Relaxed structures: Cmcm HfTe5(010) on P-1 Bi4O7(010)

2 cells of HfTe5(010) on 2 of Bi4O7(010), with [100] along [001]; the film is strained by −1.2% and −3.1% in the plane and +1.1% along its normal. The learned potential PET-MAD placed the film on the substrate, for up to three pairs of terminations. DFT then relaxed up to 6 Å on each side of the interface, with the rest of the substrate held and the rest of the film rigid, and the same atoms of each slab alone.

The interface (64 Bi, 8 Hf, 112 O and 40 Te atoms), relaxed in r2SCAN+rVV10:
224
Lattice="-0.1477 7.7999 0 -13.4484 0 0 0 0 53.76" pbc="T T F"
Bi -10.145 3.601 6.702
Bi -3.421 3.601 6.702
Bi -9.967 7.545 7.156
Bi -3.243 7.545 7.156
O -11.96 3.556 7.482
O -5.236 3.556 7.482
O -11.921 7.551 7.564
O -5.197 7.551 7.564
O -9.37 1.952 7.814
O -2.645 1.952 7.814
O -9.435 5.303 7.763
O -2.711 5.303 7.763
O -9.607 7.51 9.276
O -2.882 7.51 9.276
O -7.056 1.362 9.483
O -0.331 1.362 9.483
O -7.121 5.863 9.537
O -0.396 5.863 9.537
Bi -12.557 3.574 9.654
Bi -5.833 3.574 9.654
Bi -12.463 7.562 9.724
Bi -5.739 7.562 9.724
Bi -9.094 5.527 9.924
Bi -2.37 5.527 9.924
Bi -9.029 1.684 9.974
Bi -2.305 1.684 9.974
O -11.085 5.208 10.215
O -4.361 5.208 10.215
O -11.04 1.964 10.276
O -4.316 1.964 10.276
O -8.43 3.614 10.425
O -1.706 3.614 10.425
O -8.905 5.961 11.947
O -2.181 5.961 11.947
O -8.833 1.299 12.006
O -2.109 1.299 12.006
O -12.723 3.396 12.053
O -5.999 3.396 12.053
O -12.679 0 12.293
O -5.954 0 12.293
Bi -7.91 3.609 13.027
Bi -1.186 3.609 13.027
Bi -11.532 5.627 12.99
Bi -4.808 5.627 12.99
Bi -11.552 1.75 13.182
Bi -4.828 1.75 13.182
Bi -8.078 7.532 13.219
Bi -1.354 7.532 13.219
O -13.508 5.359 13.916
O -6.784 5.359 13.916
O -6.773 1.955 14.132
O -0.049 1.955 14.132
O -10.734 4.071 14.271
O -4.01 4.071 14.271
O -10.735 7.226 14.258
O -4.01 7.226 14.258
O -11.081 1.754 15.749
O -4.357 1.754 15.749
O -8.472 3.381 15.861
O -1.748 3.381 15.861
O -8.423 0.18 16.039
O -1.699 0.18 16.039
Bi -10.504 3.704 16.331
Bi -3.78 3.704 16.331
Bi -7.318 5.583 16.284
Bi -0.594 5.583 16.284
Bi -10.578 7.604 16.331
Bi -3.854 7.604 16.331
Bi -6.966 1.825 16.379
Bi -0.242 1.825 16.379
O -12.586 7.227 16.624
O -5.861 7.227 16.624
O -12.536 4.027 16.802
O -5.812 4.027 16.802
O -9.927 5.653 16.914
O -3.203 5.653 16.914
O -10.274 0.181 18.405
O -3.55 0.181 18.405
O -10.274 3.337 18.392
O -3.55 3.337 18.392
O -7.511 5.452 18.531
O -0.787 5.452 18.531
O -7.5 2.048 18.747
O -0.776 2.048 18.747
Bi -13.078 7.675 19.444
Bi -6.354 7.675 19.444
Bi -9.456 5.657 19.481
Bi -2.732 5.657 19.481
Bi -13.098 3.798 19.636
Bi -6.374 3.798 19.636
Bi -9.477 1.78 19.673
Bi -2.752 1.78 19.673
O -8.33 7.407 20.37
O -1.605 7.407 20.37
O -8.319 4.003 20.586
O -1.595 4.003 20.586
O -12.133 1.474 20.711
O -5.409 1.474 20.711
O -12.28 6.119 20.724
O -5.556 6.119 20.724
O -12.627 3.803 22.202
O -5.903 3.803 22.202
O -10.018 5.429 22.314
O -3.294 5.429 22.314
O -9.969 2.229 22.493
O -3.245 2.229 22.493
Bi -8.864 7.631 22.738
Bi -2.14 7.631 22.738
Bi -11.976 1.852 22.785
Bi -5.252 1.852 22.785
Bi -8.512 3.873 22.832
Bi -1.788 3.873 22.832
Bi -12.05 5.752 22.785
Bi -5.326 5.752 22.785
O -7.26 1.475 23.078
O -0.535 1.475 23.078
O -7.358 6.075 23.256
O -0.634 6.075 23.256
O -11.473 7.701 23.368
O -4.749 7.701 23.368
O -11.82 5.385 24.846
O -5.096 5.385 24.846
O -11.82 2.229 24.859
O -5.096 2.229 24.859
O -9.057 7.5 24.985
O -2.333 7.5 24.985
O -9.046 4.096 25.2
O -2.322 4.096 25.2
Bi -7.752 1.924 25.898
Bi -1.028 1.924 25.898
Bi -11.002 7.705 25.935
Bi -4.278 7.705 25.935
Bi -11.023 3.828 26.127
Bi -4.298 3.828 26.127
Bi -7.92 5.846 26.089
Bi -1.196 5.846 26.089
O -9.717 1.662 26.839
O -2.997 1.665 26.834
O -9.841 6.057 27.041
O -6.84 0.355 27.081
O -6.871 3.499 27.121
O -3.098 6.067 27.084
O -0.168 0.371 27.156
O -0.256 3.493 27.213
O -7.402 5.848 28.666
O -0.705 5.851 28.737
O -11.53 7.474 28.796
O -4.798 7.487 28.815
O -11.496 4.297 28.88
O -4.752 4.282 28.904
Bi -6.746 3.927 29.137
Bi -6.811 7.781 29.102
Bi -13.472 3.946 29.228
Bi -13.532 7.772 29.179
Bi -10.099 1.898 29.333
Bi -3.338 1.916 29.427
O -8.727 3.575 29.43
Bi -10.006 5.892 29.407
O -8.643 0.322 29.536
Bi -3.339 5.905 29.49
O -1.891 0.328 29.731
O -1.964 3.583 29.728
O -6.217 1.95 29.767
O -12.922 1.955 29.857
O -6.569 7.535 31.233
O -6.524 4.117 31.277
O -13.082 7.495 31.308
O -13.006 4.185 31.369
O -10.527 1.915 31.532
O -3.974 1.91 31.555
O -10.49 5.916 31.589
O -4.109 5.894 31.597
Bi -5.954 1.919 31.915
Bi -12.475 1.938 31.964
Bi -5.949 5.847 32.366
Bi -12.275 5.877 32.438
Te -1.399 0.032 34.392
Te -1.479 3.927 34.387
Te -4.123 0.034 34.573
Te -4.202 3.864 34.566
Te -9.352 1.967 35.708
Te -9.416 5.867 35.711
Hf -2.709 1.968 36.192
Hf -2.802 5.865 36.16
Te -11.925 3.928 36.348
Te -11.853 0.032 36.35
Te -6.885 0.013 36.531
Te -6.959 3.906 36.533
Te -0.172 1.953 37.601
Te -0.261 5.852 37.587
Te -5.174 1.986 37.796
Te -5.254 5.886 37.78
Hf -9.416 0.016 37.979
Hf -9.489 3.915 37.979
Te -2.576 0.009 38.415
Te -2.658 3.925 38.416
Te -10.851 1.945 39.675
Te -8.089 1.984 39.684
Te -10.925 5.845 39.675
Te -8.162 5.884 39.684
Te -4.122 1.937 41.843
Te -1.359 1.983 41.839
Te -4.196 5.837 41.843
Te -1.433 5.883 41.839
Te -9.441 0.015 43.135
Te -9.515 3.915 43.135
Hf -2.702 0.011 43.544
Hf -2.776 3.911 43.544
Te -11.946 1.983 43.813
Te -6.971 1.954 43.809
Te -12.02 5.883 43.813
Te -7.045 5.854 43.809
Te -5.202 0.034 45.077
Te -0.197 0.002 45.07
Te -5.276 3.934 45.077
Te -0.27 3.902 45.07
Hf -9.46 1.967 45.374
Hf -9.534 5.867 45.374
Te -2.752 1.958 45.787
Te -2.826 5.857 45.787
Te -10.811 0.001 47.072
Te -8.047 0.034 47.082
Te -10.885 3.901 47.072
Te -8.121 3.934 47.082

The strained slab of Cmcm HfTe5(010) alone (8 Hf and 40 Te atoms), relaxed in r2SCAN+rVV10:
48
Lattice="-0.1477 7.7999 0 -13.4484 0 0 0 0 25.92" pbc="T T F"
Te -1.335 0.031 6.623
Te -4.167 3.894 6.622
Te -1.409 3.931 6.623
Te -4.241 7.794 6.622
Te -9.471 1.96 7.931
Te -9.545 5.86 7.931
Hf -2.752 1.963 8.316
Hf -2.826 5.862 8.316
Te -11.928 0.025 8.646
Te -12.002 3.925 8.646
Te -7.021 3.898 8.647
Te -7.094 7.798 8.647
Te -0.262 1.948 9.866
Te -5.241 1.976 9.869
Te -0.336 5.848 9.866
Te -5.314 5.876 9.869
Hf -9.437 0.009 10.186
Hf -9.511 3.909 10.186
Te -2.711 0.012 10.564
Te -2.784 3.912 10.564
Te -10.858 1.939 11.873
Te -8.096 1.977 11.883
Te -10.932 5.839 11.873
Te -8.17 5.877 11.883
Te -4.129 1.93 14.041
Te -1.367 1.977 14.037
Te -4.203 5.83 14.041
Te -1.44 5.876 14.037
Te -9.448 0.008 15.334
Te -9.522 3.908 15.334
Hf -2.71 0.004 15.742
Hf -2.784 3.904 15.742
Te -6.979 1.948 16.007
Te -11.953 1.976 16.011
Te -7.053 5.848 16.007
Te -12.027 5.876 16.011
Te -5.209 0.028 17.276
Te -5.283 3.927 17.276
Te -0.278 3.895 17.268
Te -0.352 7.795 17.268
Hf -9.467 1.96 17.572
Hf -9.541 5.86 17.572
Te -2.76 1.951 17.986
Te -2.834 5.851 17.986
Te -8.055 0.027 19.28
Te -10.893 3.894 19.27
Te -8.128 3.927 19.28
Te -10.966 7.794 19.27

The interface (64 Bi, 8 Hf, 112 O and 40 Te atoms), relaxed in r2SCAN+rVV10:
224
Lattice="-0.1477 7.7999 0 -13.4484 0 0 0 0 56" pbc="T T F"
Bi -10.13 3.517 7.539
Bi -3.406 3.517 7.539
Bi -13.405 1.35 7.921
Bi -6.681 1.35 7.921
O -12.078 3.044 8.186
O -5.353 3.044 8.186
O -12.236 7.69 8.392
O -5.512 7.69 8.392
O -9.083 2.098 8.617
O -2.359 2.098 8.617
O -9.488 5.085 8.673
O -2.763 5.085 8.673
O -7.032 1.307 10.065
O -0.307 1.307 10.065
O -9.737 7.494 10.281
O -3.013 7.494 10.281
O -7.035 5.804 10.402
O -0.311 5.804 10.402
Bi -12.193 7.458 10.543
Bi -5.469 7.458 10.543
Bi -12.586 3.662 10.62
Bi -5.862 3.662 10.62
Bi -9.052 1.654 10.715
Bi -2.327 1.654 10.715
Bi -9.054 5.551 10.676
Bi -2.33 5.551 10.676
O -11.095 5.226 11.048
O -4.371 5.226 11.048
O -11.047 1.987 11.074
O -4.323 1.987 11.074
O -8.413 3.587 11.252
O -1.689 3.587 11.252
O -8.712 1.331 12.753
O -1.988 1.331 12.753
O -12.71 3.416 12.82
O -5.986 3.416 12.82
O -8.879 5.9 12.752
O -2.155 5.9 12.752
O -12.679 0 13.075
O -5.954 0 13.075
Bi -7.91 3.609 13.809
Bi -1.186 3.609 13.809
Bi -11.532 5.627 13.772
Bi -4.808 5.627 13.772
Bi -11.552 1.75 13.964
Bi -4.828 1.75 13.964
Bi -8.078 7.532 14.001
Bi -1.354 7.532 14.001
O -13.508 5.359 14.698
O -6.784 5.359 14.698
O -6.773 1.955 14.914
O -0.049 1.955 14.914
O -10.735 7.226 15.04
O -4.01 7.226 15.04
O -10.734 4.071 15.053
O -4.01 4.071 15.053
O -11.081 1.754 16.531
O -4.357 1.754 16.531
O -8.472 3.381 16.642
O -1.748 3.381 16.642
O -8.423 0.18 16.821
O -1.699 0.18 16.821
Bi -10.504 3.704 17.113
Bi -3.78 3.704 17.113
Bi -7.318 5.583 17.066
Bi -0.594 5.583 17.066
Bi -10.578 7.604 17.113
Bi -3.854 7.604 17.113
Bi -6.966 1.825 17.16
Bi -0.242 1.825 17.16
O -12.586 7.227 17.406
O -5.861 7.227 17.406
O -12.536 4.027 17.584
O -5.812 4.027 17.584
O -9.927 5.653 17.696
O -3.203 5.653 17.696
O -10.274 0.181 19.187
O -3.55 0.181 19.187
O -10.274 3.337 19.174
O -3.55 3.337 19.174
O -7.511 5.452 19.313
O -0.787 5.452 19.313
O -7.5 2.048 19.528
O -0.776 2.048 19.528
Bi -13.078 7.675 20.226
Bi -6.354 7.675 20.226
Bi -9.456 5.657 20.263
Bi -2.732 5.657 20.263
Bi -13.098 3.798 20.417
Bi -6.374 3.798 20.417
Bi -9.477 1.78 20.455
Bi -2.752 1.78 20.455
O -8.33 7.407 21.152
O -1.605 7.407 21.152
O -8.319 4.003 21.368
O -1.595 4.003 21.368
O -12.133 1.474 21.494
O -5.409 1.474 21.494
O -12.28 6.119 21.506
O -5.556 6.119 21.506
O -12.627 3.803 22.984
O -5.903 3.803 22.984
O -10.018 5.429 23.096
O -3.294 5.429 23.096
O -9.969 2.229 23.275
O -3.245 2.229 23.275
Bi -8.864 7.631 23.52
Bi -2.14 7.631 23.52
Bi -11.976 1.852 23.567
Bi -5.252 1.852 23.567
Bi -8.512 3.873 23.614
Bi -1.788 3.873 23.614
Bi -12.05 5.752 23.567
Bi -5.326 5.752 23.567
O -7.26 1.475 23.86
O -0.535 1.475 23.86
O -7.358 6.075 24.038
O -0.634 6.075 24.038
O -11.473 7.701 24.15
O -4.749 7.701 24.15
O -11.82 2.229 25.641
O -5.096 2.229 25.641
O -11.82 5.385 25.628
O -5.096 5.385 25.628
O -9.057 7.5 25.767
O -2.333 7.5 25.767
O -9.046 4.096 25.982
O -2.322 4.096 25.982
Bi -7.752 1.924 26.68
Bi -1.028 1.924 26.68
Bi -11.002 7.705 26.717
Bi -4.278 7.705 26.717
Bi -11.023 3.828 26.909
Bi -4.298 3.828 26.909
Bi -7.92 5.846 26.871
Bi -1.196 5.846 26.871
O -9.737 1.653 27.579
O -3.015 1.658 27.581
O -9.848 6.042 27.849
O -6.964 0.334 27.917
O -0.267 0.342 27.946
O -6.941 3.536 27.932
O -0.228 3.548 27.932
O -3.118 6.039 27.856
O -7.408 5.863 29.401
O -0.697 5.869 29.421
O -11.478 4.233 29.65
O -11.524 7.461 29.598
O -4.785 7.462 29.586
O -4.745 4.224 29.656
Bi -6.638 0 29.945
Bi -13.374 0.006 29.974
Bi -6.791 3.902 30.006
Bi -0.076 3.906 30.007
Bi -9.996 5.801 30.039
Bi -3.265 5.8 30.045
Bi -10.397 2.031 30.102
Bi -3.66 2.011 30.146
O -8.809 3.63 30.251
O -2.09 3.632 30.265
O -12.835 1.965 30.395
O -6.109 1.956 30.402
O -8.671 0.356 30.526
O -1.943 0.36 30.623
O -13.107 4.399 32
O -6.377 4.4 32.003
O -6.747 7.362 32.028
O -13.478 7.379 32.063
O -10.341 1.804 32.243
O -3.607 1.784 32.289
O -10.535 6.426 32.441
O -3.774 6.451 32.469
Bi -9.03 0.312 32.663
Bi -2.292 0.316 32.763
Bi -12.457 5.949 33.146
Bi -5.711 5.96 33.133
Te -10.429 3.827 35.848
Te -7.681 3.856 35.852
Te -10.505 7.75 35.962
Te -7.726 7.773 35.986
Te -2.3 1.909 37.142
Te -2.374 5.815 37.137
Hf -9.017 1.931 37.605
Hf -9.09 5.774 37.588
Te -13.29 3.854 37.862
Te -4.817 3.871 37.866
Te -13.361 7.753 37.869
Te -4.895 7.771 37.877
Te -11.514 1.931 39.121
Te -6.52 1.905 39.129
Te -11.585 5.819 39.117
Te -6.596 5.788 39.123
Hf -2.328 3.862 39.402
Hf -2.401 7.763 39.408
Te -9.061 3.86 39.844
Te -9.135 7.754 39.833
Te -3.675 1.893 41.101
Te -0.913 1.932 41.11
Te -3.749 5.793 41.101
Te -0.987 5.832 41.11
Te -10.395 1.885 43.268
Te -7.632 1.931 43.264
Te -10.469 5.785 43.268
Te -7.706 5.831 43.264
Te -2.339 3.863 44.561
Te -2.413 7.763 44.561
Hf -9.049 3.858 44.97
Hf -9.123 7.758 44.97
Te -13.244 1.902 45.234
Te -4.77 1.93 45.239
Te -13.318 5.802 45.234
Te -4.844 5.83 45.239
Te -6.543 3.85 46.495
Te -11.549 3.882 46.503
Te -6.617 7.75 46.495
Te -11.623 7.782 46.503
Hf -2.284 1.915 46.799
Hf -2.358 5.815 46.799
Te -9.025 1.905 47.213
Te -9.099 5.805 47.213
Te -3.709 3.849 48.498
Te -0.945 3.882 48.508
Te -3.783 7.749 48.498
Te -1.019 7.782 48.508
